Relaxed structures: HfLa on amorphous SiO2

The learned potential PET-MAD made the oxide and the electrode by melting and quenching. DFT then relaxed the atoms toward forces of 0.1 eV/Å.

A periodic stack of oxide and electrode (Hf21La20O68Si34), relaxed in r2SCAN:
143
Lattice="10.5 0 0 0 10.5 0 0 0 26.8316" pbc="T T T"
O 0.626 4.375 0.033
Si 7.396 8.125 0.224
O 6.932 6.579 0.415
O 2.194 6.424 0.552
O 5.427 4.371 0.672
Si 3.41 7.446 0.868
Si 5.17 2.819 1.037
O 6.637 2.161 1.217
O 9.284 2.874 1.249
Si 0.21 3.646 1.412
Si 5.932 5.738 1.371
O 4.621 6.656 1.592
O 7.941 8.68 1.635
O 1.45 2.671 1.757
O 3.036 8.636 1.878
Si 8.033 2.197 2.041
O 4.153 2.685 2.298
O 8.424 0.68 2.357
O 2.552 0.555 2.646
O 0.024 4.722 2.605
Si 2.658 2.159 2.691
O 6.72 5.369 2.74
Si 8.428 9.652 2.819
O 9.939 9.242 3.186
Si 2.907 9.576 3.168
O 7.728 3 3.418
Si 7.352 4.483 3.948
Si 10.302 5.301 4.093
O 0.131 6.866 4.062
O 1.817 8.902 4.144
O 4.225 9.735 4.105
O 2.438 2.717 4.184
O 7.523 9.499 4.163
Si 0.292 8.432 4.285
O 8.737 5.119 4.516
O 5.073 6.756 4.908
O 6.202 4.357 5.106
O 0.863 4.625 5.118
O 0.415 0.857 5.313
Si 2.172 3.725 5.409
Si 4.988 5.284 5.646
O 3.534 4.586 5.654
Si 7.18 9.772 5.714
Si 4.3 10.062 5.699
O 10.284 8.806 5.791
O 5.824 0.164 5.9
O 3.069 0.497 6.158
Si 5.373 7.534 6.348
Si 10.097 10.325 6.326
Si 1.615 1.151 6.446
O 6.836 8.301 6.408
O 8.463 10.484 6.488
O 4.242 8.67 6.551
O 1.84 2.74 6.675
O 5.292 6.052 7.131
O 0.673 0.271 7.551
La 7.963 8.4 9.233
La 7.063 1.728 9.418
La 5.183 5.306 9.758
La 0.996 0.044 10.269
La 8.846 4.881 10.535
La 1.626 6.805 10.632
La 1.889 3.311 10.783
Hf 4.798 8.557 10.976
Hf 4.27 0.896 11.733
Hf 6.417 3.136 11.995
Hf 7.241 10.309 11.983
Hf 7.055 7.132 12.079
Hf 9.333 2.218 12.185
Hf 9.743 8.51 12.296
Hf 4.207 6.432 12.903
Hf 2.347 8.793 12.946
Hf 1.467 1.063 13.177
La 0.742 5.718 13.562
Hf 8.06 4.718 13.915
Hf 5.152 9.184 13.863
La 3.653 3.284 14.028
Hf 9.289 0.183 14.317
La 6.498 1.672 14.828
Hf 10.419 3.053 14.938
Hf 8.041 7.913 14.882
Hf 0.569 8.681 15.499
Hf 2.886 0.067 15.596
La 5.645 5.429 15.813
Hf 3.321 7.626 15.976
Hf 2.393 4.644 16.558
Hf 4.308 2.248 17.129
La 10.065 6.038 17.053
La 5.645 9.559 17.321
La 7.752 3.192 17.469
La 8.987 9.816 17.604
La 1.003 1.844 17.762
Hf 1.939 9.37 18.194
La 6.883 7.076 18.68
O 8.546 5.003 19.002
La 4.024 4.046 19.304
La 2.737 6.88 19.569
Si 10.31 8.088 19.566
O 0.18 6.312 19.788
La 5.017 0.43 19.962
Si 9.564 5.206 20.229
O 2.734 9.94 20.307
O 1.016 1.536 20.518
O 10.494 3.904 20.549
Si 1.899 0.362 21.288
O 10.095 8.157 21.289
Si 0.142 2.581 21.415
O 8.689 5.511 21.574
O 9.203 1.971 21.701
O 3.003 1.334 22.106
O 6.705 1.521 22.157
O 0.917 10.173 22.392
Si 10.128 9.16 22.497
Si 8.257 1.041 22.596
O 6.452 6.48 22.606
O 8.733 10.031 22.587
O 0.936 2.785 22.828
O 3.655 6.581 22.833
Si 7.76 5.535 22.877
O 3.274 3.926 22.987
Si 2.499 2.5 23.147
O 7.14 4.069 23.233
Si 6.736 2.539 23.514
Si 5.165 6.782 23.525
Si 3.368 5.289 23.864
O 10.196 8.344 23.894
O 8.053 1.728 24.088
O 8.615 6.156 24.11
O 5.393 8.215 24.216
O 5.394 2.364 24.359
O 2.812 1.954 24.635
O 4.836 5.542 24.586
O 2.145 5.373 24.904
Si 9.447 7.323 24.885
O 4.461 10.456 25.133
Si 4.275 1.549 25.203
Si 4.944 8.988 25.568
O 0.067 6.674 25.837
O 8.462 8.163 25.857
Si 1.278 5.715 26.244
O 3.776 8.12 26.269
O 6.164 9.086 26.621
O 4.372 2.047 26.713

A periodic stack of oxide and electrode (Hf21La20O68Si34), relaxed in r2SCAN:
143
Lattice="10.5 0 0 0 10.5 0 0 0 27.6131" pbc="T T T"
O 5.629 9.155 0.023
O 4.879 1.91 0.209
O 8.134 8.963 0.744
Si 9.536 8.158 0.974
Si 6.658 9.394 1.227
O 2.912 0.672 1.311
Si 5.528 1.803 1.686
O 10.433 9.268 1.689
O 6.4 0.441 1.782
O 9.702 6.817 1.911
O 6.135 3.239 2.243
O 6.425 8.309 2.378
O 0.812 0.955 2.55
O 1.798 6.584 2.6
O 3.909 4.866 2.66
Si 2.43 1.238 2.807
O 4.242 2.068 2.81
Si 10.354 10.261 2.935
Si 0.245 6.212 3.022
Si 4.814 3.634 3.185
O 0.188 4.593 3.16
O 8.883 0.347 3.4
Si 3.181 6.178 3.351
O 4.28 7.363 3.407
O 2.019 2.707 3.503
Si 5.772 7.881 3.755
O 2.909 0.105 3.92
Si 0.653 3.367 4.135
O 0.408 9.479 4.241
O 9.786 2.54 4.471
O 10.349 6.792 4.485
O 6.688 6.784 4.552
O 5.107 3.895 4.739
O 5.829 9.204 4.698
Si 8.804 1.275 4.758
O 2.783 5.894 4.879
O 7.25 1.658 5.157
Si 3.216 0.085 5.506
O 4.396 1.233 5.619
O 1.225 3.852 5.583
Si 0.287 9.877 5.797
O 9.513 0.396 5.966
Si 2.122 5.085 6.116
Si 7.043 6.626 6.142
Si 10.24 6.928 6.098
Si 5.933 1.497 6.155
O 1.724 0.073 6.253
Si 5.566 9.225 6.302
O 3.927 9.321 6.333
Si 5.063 4.211 6.35
O 8.649 6.533 6.45
O 10.479 8.482 6.575
O 6.158 5.373 6.679
O 0.97 6.068 6.778
O 6.258 0.074 6.94
O 3.526 4.545 6.856
O 6.35 7.933 6.93
O 5.7 2.855 7.026
La 7.842 9.976 9.245
La 2.225 9.731 9.314
La 5.402 7.234 9.847
La 0.405 2.483 10.233
La 8.47 5.272 10.163
La 4.283 3.024 10.356
Hf 2.525 6.653 11.121
Hf 7.251 1.94 11.198
Hf 10.467 8.055 11.241
Hf 5.144 10.256 11.599
Hf 9.695 0.207 12.02
Hf 7.587 8.196 12.073
Hf 0.247 5.244 12.23
Hf 6.213 5.049 12.371
Hf 2.31 9.393 12.516
Hf 8.702 3.177 13.108
Hf 4.707 7.556 13.076
La 1.928 1.857 13.242
Hf 3.234 4.631 13.24
Hf 5.327 2.292 13.467
Hf 7.374 0.291 13.798
Hf 8.609 6.12 14.184
Hf 1.829 6.927 14.178
Hf 10.063 8.819 14.186
Hf 4.561 10.035 14.564
Hf 0.423 4.261 14.955
La 5.168 5.463 15.634
La 10.034 1.194 15.771
La 7.02 8.291 16.038
La 7.971 3.8 16.409
Hf 10.266 6.777 16.634
La 6.185 1.278 16.718
La 3.24 2.111 16.672
Hf 2.314 5.446 16.882
La 2.226 8.985 16.865
La 0.34 3.643 18.438
La 7.615 5.943 18.786
La 9.376 10.098 18.903
La 4.671 5.375 18.986
La 5.21 9.653 19.184
Si 2.027 10.044 19.625
La 0.865 7.171 19.85
O 7.346 9.863 20.339
O 0.734 0.488 20.566
O 9.538 8.59 20.949
O 7.217 7.366 21.235
O 2.171 8.964 21.221
Si 8.028 8.849 21.388
O 5.289 5.642 21.845
O 2.849 6.515 21.76
O 4.751 8.265 21.822
O 0.987 2.586 22.042
Si 0.691 0.968 22.087
Si 5.915 7.128 22.145
Si 3.126 8.12 22.137
O 3.24 3.958 22.248
Si 3.813 5.424 22.518
O 7.674 9.288 22.947
O 9.842 0.679 23.031
Si 1.866 3.517 23.004
O 1.637 0.256 23.264
O 1.067 4.873 23.465
O 6.295 7.257 23.713
O 2.864 8.175 23.744
O 3.95 5.826 24.08
Si 0.321 0.142 24.265
Si 7.012 8.619 24.262
O 2.302 2.766 24.361
O 10.016 6.439 24.917
Si 3.227 7.061 24.88
O 0.032 9.172 24.876
Si 0.759 5.395 24.991
O 5.88 9.517 25.021
O 8.141 8.23 25.342
O 0.411 1.273 25.453
Si 9.711 7.923 25.541
O 1.96 6.334 25.573
Si 1.386 2.567 25.684
O 0.607 4.012 25.876
O 4.091 7.83 26.001
Si 4.83 9.261 26.244
O 3.744 10.467 26.428
O 2.392 2.244 26.898
O 10.066 7.807 27.11
Si 3.446 1.171 27.489
